Relaxed structures from a DFT study of these cases:
- bis(ethylcyclopentadienyl)ruthenium adsorbed on a full inhibitor layer of butyltrihydroxysilane (bound by Si(nBu)(OH)3 → SiC4H11O3* + ½ H2; 5.6 per nm²) on bare TiN(100)
- the reaction [C4H10O3Si]H* + Ru(EtCp)2 → [C4H10O3Si]Ru(EtCp)* + EtCpH (Ru(EtCp)2 = bis(ethylcyclopentadienyl)ruthenium) at a full inhibitor layer of butyltrihydroxysilane (bound by Si(nBu)(OH)3 → SiC4H11O3* + ½ H2; 5.6 per nm²) on bare TiN(100)
- the reaction Ru(EtCp)2 → C14H17Ru* + H* (by C-H scission, on the surface's metal atoms; Ru(EtCp)2 = bis(ethylcyclopentadienyl)ruthenium) at a full inhibitor layer of butyltrihydroxysilane (bound by Si(nBu)(OH)3 → SiC4H11O3* + ½ H2; 5.6 per nm²) on bare TiN(100)
- bis(ethylcyclopentadienyl)ruthenium adsorbed on a full inhibitor layer of butyltrihydroxysilane (bound by Si(nBu)(OH)3 → SiC4H11O3* + ½ H2; 5.6 per nm²), less one molecule per cell, on bare TiN(100)
- the reaction [C4H10O3Si]H* + Ru(EtCp)2 → [C4H10O3Si]Ru(EtCp)* + EtCpH (Ru(EtCp)2 = bis(ethylcyclopentadienyl)ruthenium) at a full inhibitor layer of butyltrihydroxysilane (bound by Si(nBu)(OH)3 → SiC4H11O3* + ½ H2; 5.6 per nm²), less one molecule per cell, on bare TiN(100)

They can include metastable forms and reference structures, such as a clean host or a free molecule. Learned potentials proposed many of the starting structures, and made any amorphous part.

A slab (C54H128N80O30RuSi10Ti80), relaxed in r2SCAN+rVV10 with the first 80 atoms held:
383
Lattice="13.3585 0 0 0 13.3585 0 0 0 35" pbc="T T F"
N 0 0 6
N 6.679 0 6
Ti 4.676 0.668 6
Ti 11.355 0.668 6
N 2.672 1.336 6
N 9.351 1.336 6
Ti 0.668 2.004 6
Ti 7.347 2.004 6
N 5.343 2.672 6
N 12.023 2.672 6
Ti 3.34 3.34 6
Ti 10.019 3.34 6
N 1.336 4.008 6
N 8.015 4.008 6
Ti 6.011 4.676 6
Ti 12.691 4.676 6
N 4.008 5.343 6
N 10.687 5.343 6
Ti 2.004 6.011 6
Ti 8.683 6.011 6
N 0 6.679 6
N 6.679 6.679 6
Ti 4.676 7.347 6
Ti 11.355 7.347 6
N 2.672 8.015 6
N 9.351 8.015 6
Ti 0.668 8.683 6
Ti 7.347 8.683 6
N 5.343 9.351 6
N 12.023 9.351 6
Ti 3.34 10.019 6
Ti 10.019 10.019 6
N 1.336 10.687 6
N 8.015 10.687 6
Ti 6.011 11.355 6
Ti 12.691 11.355 6
N 4.008 12.023 6
N 10.687 12.023 6
Ti 2.004 12.691 6
Ti 8.683 12.691 6
Ti 0 0 8.112
Ti 6.679 0 8.112
N 4.676 0.668 8.112
N 11.355 0.668 8.112
Ti 2.672 1.336 8.112
Ti 9.351 1.336 8.112
N 0.668 2.004 8.112
N 7.347 2.004 8.112
Ti 5.343 2.672 8.112
Ti 12.023 2.672 8.112
N 3.34 3.34 8.112
N 10.019 3.34 8.112
Ti 1.336 4.008 8.112
Ti 8.015 4.008 8.112
N 6.011 4.676 8.112
N 12.691 4.676 8.112
Ti 4.008 5.343 8.112
Ti 10.687 5.343 8.112
N 2.004 6.011 8.112
N 8.683 6.011 8.112
Ti 0 6.679 8.112
Ti 6.679 6.679 8.112
N 4.676 7.347 8.112
N 11.355 7.347 8.112
Ti 2.672 8.015 8.112
Ti 9.351 8.015 8.112
N 0.668 8.683 8.112
N 7.347 8.683 8.112
Ti 5.343 9.351 8.112
Ti 12.023 9.351 8.112
N 3.34 10.019 8.112
N 10.019 10.019 8.112
Ti 1.336 10.687 8.112
Ti 8.015 10.687 8.112
N 6.011 11.355 8.112
N 12.691 11.355 8.112
Ti 4.008 12.023 8.112
Ti 10.687 12.023 8.112
N 2.004 12.691 8.112
N 8.683 12.691 8.112
N 0.002 0.001 10.242
Ti 4.675 0.671 10.235
Ti 11.357 0.666 10.218
N 9.353 1.337 10.242
Ti 0.667 2.007 10.235
Ti 7.349 2.002 10.218
N 5.345 2.673 10.242
Ti 3.341 3.338 10.218
Ti 10.019 3.342 10.235
N 1.338 4.009 10.243
Ti 6.011 4.679 10.235
Ti 12.693 4.674 10.218
N 10.689 5.344 10.243
Ti 2.003 6.014 10.235
Ti 8.685 6.01 10.218
N 6.681 6.68 10.243
Ti 4.677 7.346 10.218
Ti 11.355 7.35 10.235
N 2.674 8.016 10.243
Ti 0.67 8.681 10.218
Ti 7.347 8.686 10.235
N 12.025 9.352 10.243
Ti 3.339 10.021 10.235
Ti 10.021 10.017 10.218
N 8.017 10.688 10.242
Ti 6.013 11.353 10.218
Ti 12.69 11.357 10.235
N 4.009 12.023 10.242
Ti 2.005 12.689 10.218
Ti 8.682 12.693 10.235
N 6.679 0 10.262
N 2.671 1.336 10.263
N 12.022 2.672 10.263
N 8.015 4.008 10.263
N 4.007 5.344 10.263
N 0 6.679 10.263
N 9.351 8.015 10.263
N 5.343 9.351 10.263
N 1.336 10.687 10.263
N 10.687 12.023 10.262
Ti 0.001 0.003 12.322
N 4.669 0.68 12.323
N 11.361 0.657 12.276
Ti 9.352 1.338 12.322
N 0.662 2.016 12.323
N 7.354 1.992 12.275
Ti 5.344 2.675 12.321
N 3.346 3.329 12.276
N 10.013 3.351 12.323
Ti 1.337 4.011 12.323
N 6.005 4.687 12.323
N 12.698 4.664 12.277
Ti 10.688 5.346 12.323
N 1.998 6.023 12.324
N 8.69 6 12.277
Ti 6.681 6.682 12.323
N 4.683 7.336 12.277
N 11.349 7.359 12.324
Ti 2.673 8.018 12.323
N 0.675 8.672 12.277
N 7.341 8.695 12.323
Ti 12.024 9.354 12.323
N 3.334 10.03 12.324
N 10.026 10.008 12.276
Ti 8.016 10.689 12.322
N 6.018 11.344 12.276
N 12.685 11.366 12.324
Ti 4.008 12.025 12.322
N 2.01 12.679 12.276
N 8.677 12.702 12.323
Ti 6.683 0.002 12.419
Ti 2.674 1.338 12.419
Ti 12.026 2.674 12.419
Ti 8.018 4.009 12.419
Ti 4.011 5.346 12.42
Ti 0.004 6.682 12.421
Ti 9.355 8.018 12.42
Ti 5.347 9.353 12.421
Ti 1.339 10.689 12.421
Ti 10.69 12.025 12.418
O 0.17 0.07 14.412
O 2.529 1.256 14.389
O 9.522 1.403 14.41
O 11.883 2.589 14.389
O 5.512 2.742 14.407
O 7.876 3.923 14.389
O 1.51 4.079 14.414
O 3.87 5.264 14.391
O 10.86 5.412 14.412
O 13.221 6.598 14.391
O 6.853 6.749 14.413
O 9.214 7.936 14.389
O 2.846 8.085 14.413
O 5.206 9.27 14.392
O 12.194 9.42 14.413
O 1.196 10.604 14.392
O 8.189 10.754 14.41
O 10.55 11.941 14.388
O 4.176 12.093 14.409
O 6.54 13.277 14.388
H 9.127 0.632 14.954
H 5.114 1.971 14.951
H 1.113 3.308 14.957
H 10.464 4.64 14.955
H 6.459 5.976 14.956
H 2.449 7.315 14.957
H 11.799 8.648 14.957
H 7.793 9.984 14.955
H 3.782 11.321 14.954
H 13.134 12.656 14.956
H 3.669 1.056 15.221
H 13.024 2.392 15.227
H 9.017 3.723 15.225
H 5.013 5.06 15.227
H 1.005 6.399 15.232
H 10.356 7.732 15.229
H 6.349 9.068 15.231
H 2.338 10.404 15.228
H 11.691 11.74 15.227
H 7.683 13.071 15.227
Si 1.276 0.879 15.34
Si 10.629 2.21 15.338
Si 6.621 3.544 15.336
Si 2.617 4.887 15.342
Si 11.967 6.219 15.34
Si 7.961 7.556 15.34
Si 3.952 8.893 15.342
Si 13.301 10.226 15.343
Si 9.297 11.561 15.336
Si 5.282 12.903 15.335
O 4.537 0.939 15.772
O 0.532 2.274 15.779
O 9.883 3.605 15.777
O 5.879 4.94 15.778
O 1.871 6.282 15.782
O 11.221 7.613 15.78
O 7.215 8.95 15.782
O 3.205 10.288 15.779
O 12.556 11.622 15.78
O 8.549 12.954 15.777
H 11.399 0.261 16.576
H 7.388 1.586 16.56
H 3.4 2.943 16.58
H 12.756 4.274 16.566
H 8.75 5.609 16.554
H 4.716 6.945 16.586
H 0.723 8.283 16.586
H 10.058 9.611 16.591
H 6.054 10.958 16.576
H 2.056 12.293 16.577
C 11.134 1.286 16.86
C 7.123 2.609 16.852
C 3.126 3.966 16.864
C 12.477 5.293 16.858
C 8.472 6.625 16.855
C 4.458 7.972 16.866
C 0.446 9.305 16.868
C 9.799 10.641 16.862
C 5.782 11.982 16.858
C 1.782 13.315 16.862
H 2.724 0.414 17.183
H 12.08 1.736 17.178
H 8.071 3.055 17.174
H 4.069 4.424 17.183
H 0.058 5.752 17.183
H 9.411 7.081 17.186
H 5.409 8.419 17.177
H 1.387 9.765 17.191
H 10.747 11.09 17.181
H 6.724 12.437 17.182
H 9.227 0.815 17.785
H 5.22 2.125 17.776
H 1.221 3.486 17.789
H 10.568 4.807 17.776
H 6.547 6.163 17.751
H 2.561 7.503 17.813
H 11.897 8.819 17.786
H 7.885 10.193 17.778
H 3.871 11.504 17.772
H 13.233 12.834 17.782
C 10.183 1.266 18.061
C 6.173 2.578 18.054
C 2.177 3.936 18.066
C 11.527 5.246 18.06
C 7.516 6.568 18.051
C 3.517 7.962 18.076
C 12.849 9.276 18.066
C 8.838 10.649 18.053
C 4.824 11.957 18.053
C 0.829 13.285 18.062
H 8.616 11.685 18.336
H 0.608 0.952 18.381
H 9.965 2.294 18.374
H 5.951 3.603 18.372
H 1.957 4.962 18.386
H 11.314 6.268 18.399
H 7.329 7.584 18.421
H 3.295 8.993 18.378
H 12.621 10.302 18.379
H 4.602 12.984 18.368
H 12.355 3.434 18.848
H 8.299 4.711 18.781
H 7.028 0.792 18.877
H 3.024 2.147 18.888
H 4.371 6.189 18.925
H 0.347 7.498 18.905
H 5.677 10.174 18.877
H 1.679 11.498 18.885
H 11.025 12.838 18.896
H 9.641 8.88 18.973
C 10.784 0.496 19.233
C 6.778 1.804 19.221
C 2.78 3.16 19.232
C 12.128 4.445 19.21
C 8.086 5.712 19.177
C 0.088 8.51 19.242
C 5.426 11.186 19.221
C 1.429 12.509 19.23
C 4.132 7.209 19.251
C 9.413 9.916 19.26
H 11.741 0.953 19.508
H 7.731 2.266 19.501
H 3.737 3.617 19.509
H 13.092 4.885 19.487
H 9.058 6.119 19.479
H 5.093 7.67 19.508
H 1.035 8.978 19.532
H 10.373 10.368 19.532
H 6.378 11.649 19.5
H 2.382 12.97 19.514
H 6.198 5.191 20.11
H 4.924 1.235 20.198
H 0.927 2.598 20.213
H 10.265 3.918 20.195
H 11.582 7.932 20.191
H 7.533 9.429 20.23
H 3.572 10.62 20.202
H 12.93 11.938 20.197
H 8.925 13.31 20.214
H 2.291 6.666 20.266
C 5.875 1.716 20.443
C 11.236 4.36 20.439
C 7.173 5.6 20.388
C 12.525 8.421 20.45
C 4.527 11.094 20.445
C 0.521 12.42 20.447
C 9.881 0.425 20.455
C 1.879 3.077 20.455
C 3.245 7.152 20.486
C 8.48 9.926 20.461
H 0.291 0.053 20.844
H 9.663 1.423 20.845
H 5.649 2.708 20.841
H 12.282 9.415 20.837
H 8.247 10.952 20.76
H 1.655 4.071 20.851
H 11.051 5.35 20.863
H 7.008 6.575 20.851
H 3.025 8.155 20.863
H 4.308 12.085 20.854
H 6.346 1.136 21.24
H 11.695 3.749 21.221
H 7.603 4.95 21.153
H 4.999 10.507 21.236
H 0.988 11.841 21.247
H 2.349 2.5 21.254
H 3.727 6.596 21.294
H 12.981 7.85 21.262
H 8.912 9.42 21.325
H 10.346 13.206 21.258
H 9.512 7.2 21.532
H 6.067 8.328 22.058
C 9.64 7.111 22.6
H 7.119 10.703 22.861
H 9.163 4.958 22.988
C 6.185 8.118 23.111
H 10.264 9.175 23.223
H 5.664 5.944 23.262
C 9.45 5.925 23.37
C 10.029 8.156 23.494
H 4.71 11.028 23.571
C 5.966 6.859 23.748
C 6.802 10.534 23.894
Ru 8.045 7.451 24.041
H 5.712 12.415 24.011
C 6.58 9.072 24.105
C 5.544 11.352 24.196
H 7.623 10.874 24.532
C 9.721 6.24 24.736
C 10.08 7.624 24.823
C 6.217 7.026 25.145
H 5.244 11.23 25.238
C 6.591 8.388 25.363
H 9.663 5.549 25.563
H 6.131 6.261 25.901
H 10.232 9.421 25.93
C 10.519 8.371 26.043
H 11.615 8.358 26.085
H 6.828 8.839 26.315
H 8.87 7.79 27.318
C 9.961 7.816 27.347
H 10.315 6.8 27.53
H 10.271 8.429 28.194

A slab (C54H128N80O30RuSi10Ti80), relaxed in r2SCAN+rVV10 with the first 80 atoms held:
383
Lattice="13.3585 0 0 0 13.3585 0 0 0 35" pbc="T T F"
N 0 0 6
N 6.679 0 6
Ti 4.676 0.668 6
Ti 11.355 0.668 6
N 2.672 1.336 6
N 9.351 1.336 6
Ti 0.668 2.004 6
Ti 7.347 2.004 6
N 5.343 2.672 6
N 12.023 2.672 6
Ti 3.34 3.34 6
Ti 10.019 3.34 6
N 1.336 4.008 6
N 8.015 4.008 6
Ti 6.011 4.676 6
Ti 12.691 4.676 6
N 4.008 5.343 6
N 10.687 5.343 6
Ti 2.004 6.011 6
Ti 8.683 6.011 6
N 0 6.679 6
N 6.679 6.679 6
Ti 4.676 7.347 6
Ti 11.355 7.347 6
N 2.672 8.015 6
N 9.351 8.015 6
Ti 0.668 8.683 6
Ti 7.347 8.683 6
N 5.343 9.351 6
N 12.023 9.351 6
Ti 3.34 10.019 6
Ti 10.019 10.019 6
N 1.336 10.687 6
N 8.015 10.687 6
Ti 6.011 11.355 6
Ti 12.691 11.355 6
N 4.008 12.023 6
N 10.687 12.023 6
Ti 2.004 12.691 6
Ti 8.683 12.691 6
Ti 0 0 8.112
Ti 6.679 0 8.112
N 4.676 0.668 8.112
N 11.355 0.668 8.112
Ti 2.672 1.336 8.112
Ti 9.351 1.336 8.112
N 0.668 2.004 8.112
N 7.347 2.004 8.112
Ti 5.343 2.672 8.112
Ti 12.023 2.672 8.112
N 3.34 3.34 8.112
N 10.019 3.34 8.112
Ti 1.336 4.008 8.112
Ti 8.015 4.008 8.112
N 6.011 4.676 8.112
N 12.691 4.676 8.112
Ti 4.008 5.343 8.112
Ti 10.687 5.343 8.112
N 2.004 6.011 8.112
N 8.683 6.011 8.112
Ti 0 6.679 8.112
Ti 6.679 6.679 8.112
N 4.676 7.347 8.112
N 11.355 7.347 8.112
Ti 2.672 8.015 8.112
Ti 9.351 8.015 8.112
N 0.668 8.683 8.112
N 7.347 8.683 8.112
Ti 5.343 9.351 8.112
Ti 12.023 9.351 8.112
N 3.34 10.019 8.112
N 10.019 10.019 8.112
Ti 1.336 10.687 8.112
Ti 8.015 10.687 8.112
N 6.011 11.355 8.112
N 12.691 11.355 8.112
Ti 4.008 12.023 8.112
Ti 10.687 12.023 8.112
N 2.004 12.691 8.112
N 8.683 12.691 8.112
N 0.002 0.001 10.242
Ti 4.675 0.671 10.235
Ti 11.356 0.666 10.219
N 9.353 1.337 10.242
Ti 0.667 2.007 10.235
Ti 7.349 2.002 10.219
N 5.345 2.673 10.242
Ti 3.341 3.338 10.218
Ti 10.018 3.343 10.235
N 1.338 4.009 10.242
Ti 6.011 4.679 10.235
Ti 12.692 4.674 10.219
N 10.689 5.345 10.242
Ti 2.003 6.014 10.235
Ti 8.685 6.01 10.219
N 6.681 6.681 10.243
Ti 4.677 7.346 10.219
Ti 11.354 7.35 10.235
N 2.674 8.016 10.242
Ti 0.67 8.681 10.219
Ti 7.347 8.686 10.236
N 12.025 9.352 10.242
Ti 3.339 10.022 10.235
Ti 10.02 10.018 10.219
N 8.017 10.688 10.243
Ti 6.013 11.353 10.219
Ti 12.69 11.358 10.235
N 4.009 12.024 10.242
Ti 2.005 12.689 10.218
Ti 8.682 12.694 10.236
N 6.679 0 10.263
N 2.671 1.336 10.263
N 12.022 2.672 10.263
N 8.015 4.008 10.263
N 4.007 5.344 10.263
N -0.001 6.679 10.263
N 9.35 8.015 10.263
N 5.343 9.351 10.263
N 1.335 10.687 10.263
N 10.686 12.023 10.263
Ti 0 0.003 12.322
N 4.669 0.68 12.324
N 11.361 0.657 12.277
Ti 9.351 1.339 12.323
N 0.661 2.016 12.324
N 7.354 1.993 12.277
Ti 5.344 2.675 12.322
N 3.346 3.329 12.277
N 10.013 3.352 12.324
Ti 1.337 4.011 12.323
N 6.005 4.688 12.324
N 12.697 4.664 12.277
Ti 10.688 5.347 12.323
N 1.998 6.023 12.324
N 8.69 6 12.277
Ti 6.68 6.683 12.323
N 4.683 7.336 12.277
N 11.349 7.359 12.324
Ti 2.673 8.018 12.323
N 0.675 8.672 12.277
N 7.341 8.695 12.324
Ti 12.023 9.354 12.322
N 3.334 10.031 12.324
N 10.026 10.008 12.277
Ti 8.016 10.69 12.323
N 6.018 11.344 12.277
N 12.684 11.367 12.323
Ti 4.008 12.026 12.322
N 2.01 12.68 12.276
N 8.677 12.702 12.324
Ti 6.683 0.003 12.42
Ti 2.675 1.339 12.419
Ti 12.026 2.675 12.42
Ti 8.019 4.01 12.42
Ti 4.012 5.346 12.42
Ti 0.004 6.682 12.421
Ti 9.355 8.018 12.421
Ti 5.348 9.354 12.421
Ti 1.34 10.69 12.419
Ti 10.69 12.025 12.421
O 0.169 0.07 14.411
O 2.531 1.254 14.389
O 9.521 1.405 14.412
O 11.883 2.59 14.39
O 5.514 2.742 14.409
O 7.877 3.926 14.389
O 1.508 4.077 14.411
O 3.87 5.262 14.39
O 10.858 5.415 14.411
O 13.22 6.599 14.39
O 6.853 6.75 14.414
O 9.213 7.936 14.391
O 2.845 8.085 14.412
O 5.208 9.271 14.391
O 12.192 9.422 14.409
O 1.197 10.607 14.388
O 8.188 10.755 14.414
O 10.548 11.939 14.392
O 4.177 12.094 14.409
O 6.541 13.277 14.39
H 9.128 0.633 14.955
H 5.118 1.971 14.953
H 1.112 3.306 14.954
H 10.463 4.643 14.955
H 6.458 5.978 14.956
H 2.45 7.314 14.955
H 11.799 8.651 14.954
H 7.792 9.985 14.957
H 3.783 11.322 14.953
H 13.133 12.657 14.954
H 3.673 1.055 15.225
H 13.026 2.39 15.228
H 9.02 3.725 15.229
H 5.013 5.061 15.229
H 1.006 6.397 15.228
H 10.356 7.734 15.231
H 6.35 9.069 15.234
H 2.34 10.404 15.227
H 11.691 11.74 15.23
H 7.685 13.073 15.232
Si 1.277 0.877 15.339
Si 10.629 2.212 15.34
Si 6.622 3.546 15.338
Si 2.616 4.883 15.339
Si 11.966 6.221 15.34
Si 7.961 7.556 15.342
Si 3.953 8.893 15.339
Si 13.301 10.228 15.336
Si 9.296 11.56 15.344
Si 5.284 12.901 15.336
O 4.54 0.938 15.776
O 0.533 2.272 15.779
O 9.885 3.607 15.78
O 5.879 4.942 15.78
O 1.871 6.279 15.779
O 11.222 7.616 15.781
O 7.215 8.95 15.786
O 3.206 10.288 15.778
O 12.557 11.622 15.78
O 8.55 12.955 15.783
H 11.387 0.258 16.575
H 7.385 1.591 16.567
H 3.387 2.933 16.572
H 12.734 4.267 16.566
H 8.735 5.606 16.571
H 4.724 6.945 16.574
H 0.707 8.273 16.565
H 10.046 9.608 16.601
H 6.046 10.951 16.578
H 2.043 12.283 16.573
C 11.133 1.285 16.86
C 7.126 2.616 16.856
C 3.122 3.957 16.859
C 12.473 5.291 16.857
C 8.467 6.628 16.861
C 4.458 7.969 16.86
C 0.448 9.298 16.853
C 9.796 10.64 16.872
C 5.782 11.977 16.859
C 1.78 13.308 16.859
H 2.728 0.397 17.178
H 12.085 1.727 17.175
H 8.075 3.06 17.175
H 4.068 4.407 17.178
H 0.063 5.737 17.174
H 9.412 7.078 17.187
H 5.403 8.419 17.182
H 1.398 9.743 17.17
H 10.749 11.082 17.185
H 6.729 12.426 17.18
H 9.225 0.836 17.792
H 5.218 2.151 17.783
H 1.214 3.488 17.783
H 10.565 4.831 17.789
H 6.546 6.175 17.767
H 2.548 7.496 17.778
H 11.901 8.838 17.789
H 7.886 10.197 17.802
H 3.872 11.511 17.782
H 13.229 12.847 17.784
C 10.187 1.274 18.065
C 6.177 2.594 18.059
C 2.172 3.932 18.061
C 11.53 5.263 18.065
C 7.511 6.595 18.058
C 3.504 7.943 18.059
C 12.863 9.278 18.059
C 8.842 10.652 18.071
C 4.828 11.962 18.058
C 0.831 13.286 18.062
H 0.623 0.956 18.383
H 9.984 2.305 18.382
H 5.965 3.622 18.377
H 1.959 4.959 18.38
H 11.33 6.289 18.398
H 7.316 7.619 18.4
H 3.287 8.97 18.377
H 12.656 10.306 18.381
H 8.624 11.69 18.353
H 4.611 12.992 18.367
H 8.302 4.763 18.848
H 7.01 0.799 18.882
H 3.007 2.136 18.881
H 12.341 3.446 18.862
H 4.357 6.157 18.884
H 0.33 7.477 18.878
H 5.672 10.18 18.898
H 1.657 11.486 18.881
H 11.009 12.833 18.891
H 9.662 8.888 18.985
C 10.784 0.494 19.231
C 6.776 1.815 19.225
C 2.771 3.151 19.226
C 12.13 4.464 19.216
C 8.086 5.777 19.21
C 4.098 7.166 19.229
C 0.11 8.497 19.219
C 5.43 11.198 19.23
C 1.426 12.502 19.226
C 9.424 9.92 19.277
H 11.749 0.937 19.501
H 7.737 2.264 19.5
H 3.731 3.601 19.502
H 13.103 4.894 19.479
H 9.055 6.197 19.501
H 5.046 7.632 19.525
H 1.078 8.938 19.479
H 10.381 10.38 19.55
H 6.388 11.657 19.497
H 2.389 12.947 19.502
H 4.919 1.272 20.211
H 0.914 2.604 20.209
H 10.274 3.966 20.229
H 6.209 5.245 20.164
H 2.243 6.559 20.181
H 11.617 7.982 20.233
H 7.556 9.398 20.249
H 3.59 10.632 20.239
H 12.925 11.965 20.21
H 8.925 13.332 20.224
C 7.169 5.7 20.422
C 3.176 7.07 20.435
C 9.888 0.434 20.46
C 5.877 1.742 20.45
C 1.871 3.074 20.45
C 11.25 4.407 20.454
C 12.583 8.443 20.453
C 8.494 9.909 20.482
C 4.538 11.131 20.461
C 0.526 12.431 20.451
H 0.317 0.069 20.847
H 5.663 2.739 20.844
H 1.655 4.07 20.848
H 6.961 6.695 20.825
H 2.911 8.062 20.808
H 12.387 9.448 20.836
H 8.242 10.927 20.794
H 4.305 12.13 20.837
H 9.687 1.434 20.851
H 11.074 5.404 20.862
H 6.344 1.162 21.249
H 2.338 2.492 21.248
H 11.711 3.808 21.243
H 7.616 5.106 21.223
H 0.991 11.846 21.248
H 3.647 6.52 21.253
H 13.046 7.866 21.257
H 8.942 9.405 21.34
H 5.024 10.578 21.268
H 10.351 13.209 21.259
H 9.165 7.113 21.67
H 6.348 8.807 22.396
C 9.712 7.018 22.595
H 10.838 8.955 22.735
H 3.87 8.846 22.786
H 5.784 7.234 22.935
C 10.596 7.992 23.159
C 5.92 8.273 23.25
H 9.1 4.995 23.344
C 9.677 5.897 23.481
C 4.566 8.884 23.624
H 4.683 9.927 23.924
H 7.844 10.33 24.169
C 11.118 7.48 24.392
C 6.872 8.326 24.401
Ru 8.946 7.66 24.519
H 4.121 8.345 24.463
C 10.542 6.181 24.585
C 7.716 9.43 24.754
H 13.134 7.894 24.895
H 12.039 9.243 25.112
C 12.133 8.162 25.255
H 10.716 5.532 25.43
C 6.999 7.347 25.439
H 6.494 6.392 25.463
C 8.357 9.134 25.998
C 7.914 7.841 26.422
H 9.057 9.77 26.52
C 12.024 7.822 26.736
H 12.196 6.759 26.914
H 11.029 8.067 27.112
H 8.225 7.325 27.318
H 12.763 8.376 27.318
